Relaxed structures: La2CoPd3Ge4

In La2CoPd3Ge4, one La atom in 8 (18-fold site) was replaced by Ca, Sr or Y. All runs used one cell of 40 atoms, in which the atoms and the lattice relaxed.

La2CoPd3Ge4 (P4mm), relaxed in r2SCAN:
{"group": "P4mm", "cell": {"a": 4.338, "c": 9.928}, "sites": [["Co", "1b", 0.5, 0.5, 0.6397], ["Ge", "1a", 0, 0, 0.129], ["Ge", "1b", 0.5, 0.5, 0.4037], ["Ge", "2c", 0, 0.5, 0.7448], ["La", "1a", 0, 0, 0.5135], ["La", "1b", 0.5, 0.5, 0.0002], ["Pd", "1a", 0, 0, 0.8768], ["Pd", "2c", 0, 0.5, 0.2614]]}

La2CoPd3Ge4 (P4mm), relaxed in PBEsol:
{"group": "P4mm", "cell": {"a": 4.288, "c": 9.896}, "sites": [["Co", "1a", 0, 0, 0.6387], ["Ge", "1a", 0, 0, 0.4037], ["Ge", "1b", 0.5, 0.5, 0.1283], ["Ge", "2c", 0, 0.5, 0.7448], ["La", "1a", 0, 0, 0.9998], ["La", "1b", 0.5, 0.5, 0.5142], ["Pd", "1b", 0.5, 0.5, 0.878], ["Pd", "2c", 0, 0.5, 0.2615]]}

La2CoPd3Ge4 (P4mm), relaxed in HSE06:
{"group": "P4mm", "cell": {"a": 4.351, "c": 9.804}, "sites": [["Co", "1a", 0, 0, 0.6423], ["Ge", "1a", 0, 0, 0.4041], ["Ge", "1b", 0.5, 0.5, 0.1294], ["Ge", "2c", 0, 0.5, 0.7434], ["La", "1a", 0, 0, 0.0011], ["La", "1b", 0.5, 0.5, 0.5129], ["Pd", "1b", 0.5, 0.5, 0.875], ["Pd", "2c", 0, 0.5, 0.2618]]}

La2CoPd3Ge4 (P4mm), relaxed in HSE12:
{"group": "P4mm", "cell": {"a": 4.358, "c": 9.746}, "sites": [["Co", "1a", 0, 0, 0.6435], ["Ge", "1a", 0, 0, 0.4042], ["Ge", "1b", 0.5, 0.5, 0.1298], ["Ge", "2c", 0, 0.5, 0.7428], ["La", "1a", 0, 0, 0.0017], ["La", "1b", 0.5, 0.5, 0.5124], ["Pd", "1b", 0.5, 0.5, 0.8741], ["Pd", "2c", 0, 0.5, 0.2619]]}

Ca substituting for La (18-fold site) in La2CoPd3Ge4 (P4mm), 1 in 8, relaxed in r2SCAN:
{"group": "I4mm", "cell": {"a": 8.652, "c": 19.856}, "sites": [["Ca", "2a", 0, 0, 0.4962], ["Co", "8c", 0.2497, 0.2497, 0.4303], ["Ge", "2a", 0, 0, 0.1837], ["Ge", "2a", 0, 0, 0.6863], ["Ge", "4b", 0, 0.5, 0.1849], ["Ge", "8c", 0.2495, 0.2495, 0.5478], ["Ge", "8d", 0, 0.2456, 0.3791], ["Ge", "8d", 0, 0.2501, 0.8776], ["La", "2a", 0, 0, 0.9932], ["La", "4b", 0, 0.5, 0.493], ["La", "8c", 0.2496, 0.2496, 0.2502], ["Pd", "2a", 0, 0, 0.3093], ["Pd", "2a", 0, 0, 0.812], ["Pd", "4b", 0, 0.5, 0.3118], ["Pd", "8d", 0, 0.2477, 0.6186], ["Pd", "8d", 0, 0.2513, 0.1188]]}

Ca substituting for La (18-fold site) in La2CoPd3Ge4 (P4mm), 1 in 8, relaxed in PBEsol:
{"group": "I4mm", "cell": {"a": 8.557, "c": 19.788}, "sites": [["Ca", "2a", 0, 0, 0.4959], ["Co", "8c", 0.2499, 0.2499, 0.4307], ["Ge", "2a", 0, 0, 0.184], ["Ge", "2a", 0, 0, 0.6867], ["Ge", "4b", 0, 0.5, 0.1854], ["Ge", "8c", 0.2498, 0.2498, 0.5478], ["Ge", "8d", 0, 0.2459, 0.3789], ["Ge", "8d", 0, 0.2501, 0.8775], ["La", "2a", 0, 0, 0.9929], ["La", "4b", 0, 0.5, 0.4927], ["La", "8c", 0.2496, 0.2496, 0.2503], ["Pd", "2a", 0, 0, 0.3086], ["Pd", "2a", 0, 0, 0.8115], ["Pd", "4b", 0, 0.5, 0.3112], ["Pd", "8d", 0, 0.248, 0.6187], ["Pd", "8d", 0, 0.2514, 0.1188]]}

Ca substituting for La (18-fold site) in La2CoPd3Ge4 (P4mm), 1 in 8, relaxed in HSE06:
{"group": "I4mm", "cell": {"a": 8.688, "c": 19.59}, "sites": [["Ca", "2a", 0, 0, 0.4963], ["Co", "8c", 0.2495, 0.2495, 0.4291], ["Ge", "2a", 0, 0, 0.184], ["Ge", "2a", 0, 0, 0.6863], ["Ge", "4b", 0, 0.5, 0.1843], ["Ge", "8c", 0.2492, 0.2492, 0.0478], ["Ge", "8d", 0, 0.247, 0.3795], ["Ge", "8d", 0, 0.251, 0.8782], ["La", "2a", 0, 0, 0.993], ["La", "4b", 0, 0.5, 0.4936], ["La", "8c", 0.2496, 0.2496, 0.2498], ["Pd", "2a", 0, 0, 0.3111], ["Pd", "2a", 0, 0, 0.8134], ["Pd", "4b", 0, 0.5, 0.3122], ["Pd", "8d", 0, 0.2471, 0.6181], ["Pd", "8d", 0, 0.2513, 0.1188]]}

Ca substituting for La (18-fold site) in La2CoPd3Ge4 (P4mm), 1 in 8, relaxed in HSE12:
{"group": "I4mm", "cell": {"a": 8.703, "c": 19.47}, "sites": [["Ca", "2a", 0, 0, 0.4963], ["Co", "8c", 0.2494, 0.2494, 0.4286], ["Ge", "2a", 0, 0, 0.1843], ["Ge", "2a", 0, 0, 0.6861], ["Ge", "4b", 0, 0.5, 0.1839], ["Ge", "8c", 0.2487, 0.2487, 0.0478], ["Ge", "8d", 0, 0.2475, 0.3798], ["Ge", "8d", 0, 0.2513, 0.8784], ["La", "2a", 0, 0, 0.9928], ["La", "4b", 0, 0.5, 0.4939], ["La", "8c", 0.2495, 0.2495, 0.2496], ["Pd", "2a", 0, 0, 0.3121], ["Pd", "2a", 0, 0, 0.8139], ["Pd", "4b", 0, 0.5, 0.3124], ["Pd", "8d", 0, 0.2469, 0.6179], ["Pd", "8d", 0, 0.251, 0.1188]]}

Sr substituting for La (18-fold site) in La2CoPd3Ge4 (P4mm), 1 in 8, relaxed in r2SCAN:
{"group": "I4mm", "cell": {"a": 8.684, "c": 19.838}, "sites": [["Co", "8c", 0.2493, 0.2493, 0.93], ["Ge", "2a", 0, 0, 0.1846], ["Ge", "2a", 0, 0, 0.6857], ["Ge", "4b", 0, 0.5, 0.185], ["Ge", "8c", 0.2481, 0.2481, 0.0483], ["Ge", "8d", 0, 0.2491, 0.378], ["Ge", "8d", 0, 0.2507, 0.8773], ["La", "2a", 0, 0, 0.9926], ["La", "4b", 0, 0.5, 0.4933], ["La", "8c", 0.2496, 0.2496, 0.25], ["Pd", "2a", 0, 0, 0.3107], ["Pd", "2a", 0, 0, 0.8119], ["Pd", "4b", 0, 0.5, 0.3112], ["Pd", "8d", 0, 0.2497, 0.6195], ["Pd", "8d", 0, 0.2507, 0.1192], ["Sr", "2a", 0, 0, 0.4959]]}

Sr substituting for La (18-fold site) in La2CoPd3Ge4 (P4mm), 1 in 8, relaxed in PBEsol:
{"group": "I4mm", "cell": {"a": 8.584, "c": 19.772}, "sites": [["Co", "8c", 0.2492, 0.2492, 0.9304], ["Ge", "2a", 0, 0, 0.1848], ["Ge", "2a", 0, 0, 0.686], ["Ge", "4b", 0, 0.5, 0.1856], ["Ge", "8c", 0.2483, 0.2483, 0.0483], ["Ge", "8d", 0, 0.2487, 0.378], ["Ge", "8d", 0, 0.2504, 0.8773], ["La", "2a", 0, 0, 0.9924], ["La", "4b", 0, 0.5, 0.4928], ["La", "8c", 0.2496, 0.2496, 0.2503], ["Pd", "2a", 0, 0, 0.3098], ["Pd", "2a", 0, 0, 0.8112], ["Pd", "4b", 0, 0.5, 0.3108], ["Pd", "8d", 0, 0.2498, 0.6195], ["Pd", "8d", 0, 0.2508, 0.1192], ["Sr", "2a", 0, 0, 0.4956]]}

Sr substituting for La (18-fold site) in La2CoPd3Ge4 (P4mm), 1 in 8, relaxed in HSE06:
{"group": "I4mm", "cell": {"a": 8.718, "c": 19.569}, "sites": [["Co", "8c", 0.2498, 0.2498, 0.9287], ["Ge", "2a", 0, 0, 0.1848], ["Ge", "2a", 0, 0, 0.6857], ["Ge", "4b", 0, 0.5, 0.1843], ["Ge", "8c", 0.247, 0.247, 0.0482], ["Ge", "8d", 0, 0.2503, 0.3785], ["Ge", "8d", 0, 0.2516, 0.878], ["La", "2a", 0, 0, 0.9923], ["La", "4b", 0, 0.5, 0.494], ["La", "8c", 0.2496, 0.2496, 0.2496], ["Pd", "2a", 0, 0, 0.3125], ["Pd", "2a", 0, 0, 0.8133], ["Pd", "4b", 0, 0.5, 0.3116], ["Pd", "8d", 0, 0.2492, 0.619], ["Pd", "8d", 0, 0.2506, 0.1192], ["Sr", "2a", 0, 0, 0.496]]}

Sr substituting for La (18-fold site) in La2CoPd3Ge4 (P4mm), 1 in 8, relaxed in HSE12:
{"group": "I4mm", "cell": {"a": 8.727, "c": 19.472}, "sites": [["Co", "8c", 0.2499, 0.2499, 0.9283], ["Ge", "2a", 0, 0, 0.185], ["Ge", "2a", 0, 0, 0.6856], ["Ge", "4b", 0, 0.5, 0.184], ["Ge", "8c", 0.2465, 0.2465, 0.0482], ["Ge", "8d", 0, 0.2507, 0.3787], ["Ge", "8d", 0, 0.2519, 0.8783], ["La", "2a", 0, 0, 0.9922], ["La", "4b", 0, 0.5, 0.4942], ["La", "8c", 0.2495, 0.2495, 0.2495], ["Pd", "2a", 0, 0, 0.3132], ["Pd", "2a", 0, 0, 0.8137], ["Pd", "4b", 0, 0.5, 0.3118], ["Pd", "8d", 0, 0.2491, 0.6189], ["Pd", "8d", 0, 0.2505, 0.1192], ["Sr", "2a", 0, 0, 0.4961]]}

Y substituting for La (18-fold site) in La2CoPd3Ge4 (P4mm), 1 in 8, relaxed in r2SCAN:
{"group": "I4mm", "cell": {"a": 8.637, "c": 19.869}, "sites": [["Co", "8c", 0.2488, 0.2488, 0.4305], ["Ge", "2a", 0, 0, 0.185], ["Ge", "2a", 0, 0, 0.6867], ["Ge", "4b", 0, 0.5, 0.185], ["Ge", "8c", 0.2469, 0.2469, 0.5474], ["Ge", "8d", 0, 0.2466, 0.3789], ["Ge", "8d", 0, 0.2496, 0.878], ["La", "2a", 0, 0, 0.994], ["La", "4b", 0, 0.5, 0.4934], ["La", "8c", 0.2499, 0.2499, 0.25], ["Pd", "2a", 0, 0, 0.3105], ["Pd", "2a", 0, 0, 0.8121], ["Pd", "4b", 0, 0.5, 0.312], ["Pd", "8d", 0, 0.2472, 0.6183], ["Pd", "8d", 0, 0.2503, 0.1189], ["Y", "2a", 0, 0, 0.493]]}

Y substituting for La (18-fold site) in La2CoPd3Ge4 (P4mm), 1 in 8, relaxed in PBEsol:
{"group": "I4mm", "cell": {"a": 8.545, "c": 19.786}, "sites": [["Co", "8c", 0.2489, 0.2489, 0.4309], ["Ge", "2a", 0, 0, 0.1855], ["Ge", "2a", 0, 0, 0.6871], ["Ge", "4b", 0, 0.5, 0.1853], ["Ge", "8c", 0.2474, 0.2474, 0.5475], ["Ge", "8d", 0, 0.2472, 0.3787], ["Ge", "8d", 0, 0.2498, 0.878], ["La", "2a", 0, 0, 0.9935], ["La", "4b", 0, 0.5, 0.4932], ["La", "8c", 0.2499, 0.2499, 0.2501], ["Pd", "2a", 0, 0, 0.3102], ["Pd", "2a", 0, 0, 0.8117], ["Pd", "4b", 0, 0.5, 0.3113], ["Pd", "8d", 0, 0.2473, 0.6184], ["Pd", "8d", 0, 0.2502, 0.1188], ["Y", "2a", 0, 0, 0.4926]]}

Y substituting for La (18-fold site) in La2CoPd3Ge4 (P4mm), 1 in 8, relaxed in HSE06:
{"group": "I4mm", "cell": {"a": 8.663, "c": 19.631}, "sites": [["Co", "8c", 0.249, 0.249, 0.4292], ["Ge", "2a", 0, 0, 0.1849], ["Ge", "2a", 0, 0, 0.6866], ["Ge", "4b", 0, 0.5, 0.1848], ["Ge", "8c", 0.2469, 0.2469, 0.5472], ["Ge", "8d", 0, 0.2468, 0.3797], ["Ge", "8d", 0, 0.2496, 0.8786], ["La", "2a", 0, 0, 0.9942], ["La", "4b", 0, 0.5, 0.4937], ["La", "8c", 0.2499, 0.2499, 0.7495], ["Pd", "2a", 0, 0, 0.3116], ["Pd", "2a", 0, 0, 0.8131], ["Pd", "4b", 0, 0.5, 0.3129], ["Pd", "8d", 0, 0.2472, 0.6179], ["Pd", "8d", 0, 0.2502, 0.1187], ["Y", "2a", 0, 0, 0.4934]]}

Y substituting for La (18-fold site) in La2CoPd3Ge4 (P4mm), 1 in 8, relaxed in HSE12:
{"group": "I4mm", "cell": {"a": 8.68, "c": 19.501}, "sites": [["Co", "8c", 0.2492, 0.2492, 0.4286], ["Ge", "2a", 0, 0, 0.1849], ["Ge", "2a", 0, 0, 0.6865], ["Ge", "4b", 0, 0.5, 0.1846], ["Ge", "8c", 0.2466, 0.2466, 0.5471], ["Ge", "8d", 0, 0.2468, 0.38], ["Ge", "8d", 0, 0.2496, 0.8788], ["La", "2a", 0, 0, 0.9947], ["La", "4b", 0, 0.5, 0.494], ["La", "8c", 0.2498, 0.2498, 0.749], ["Pd", "2a", 0, 0, 0.3122], ["Pd", "2a", 0, 0, 0.8136], ["Pd", "4b", 0, 0.5, 0.3134], ["Pd", "8d", 0, 0.2472, 0.6178], ["Pd", "8d", 0, 0.2501, 0.1187], ["Y", "2a", 0, 0, 0.4935]]}
